Relaxed crystal structures

CaLaNi4Si4 (Cmmm), relaxed in r2SCAN:
{"group": "Cmmm", "cell": {"a": 5.676, "b": 9.736, "c": 5.714}, "sites": [["La", "2a", 0, 0, 0], ["Ca", "2c", 0.5, 0, 0.5], ["Ni", "8m", 0.25, 0.25, 0.2534], ["Si", "4i", 0, 0.363, 0], ["Si", "4j", 0, 0.1319, 0.5]]}

CaYNi4Si4 (Cmmm), relaxed in r2SCAN:
{"group": "Cmmm", "cell": {"a": 5.591, "b": 9.554, "c": 5.594}, "sites": [["Y", "2a", 0, 0, 0], ["Ca", "2c", 0.5, 0, 0.5], ["Ni", "8m", 0.25, 0.25, 0.2479], ["Si", "4i", 0, 0.3716, 0], ["Si", "4j", 0, 0.1302, 0.5]]}

CaYNi4Si4 (P4mm), relaxed in r2SCAN:
{"group": "P4mm", "cell": {"a": 3.931, "c": 9.573}, "sites": [["Y", "1a", 0, 0, 0], ["Ca", "1b", 0.5, 0.5, 0.5027], ["Ni", "2c", 0.5, 0, 0.2508], ["Si", "1b", 0.5, 0.5, 0.1239], ["Si", "1a", 0, 0, 0.3773], ["Si", "2c", 0.5, 0, 0.7543], ["Ni", "1a", 0, 0, 0.628], ["Ni", "1b", 0.5, 0.5, 0.8822]]}
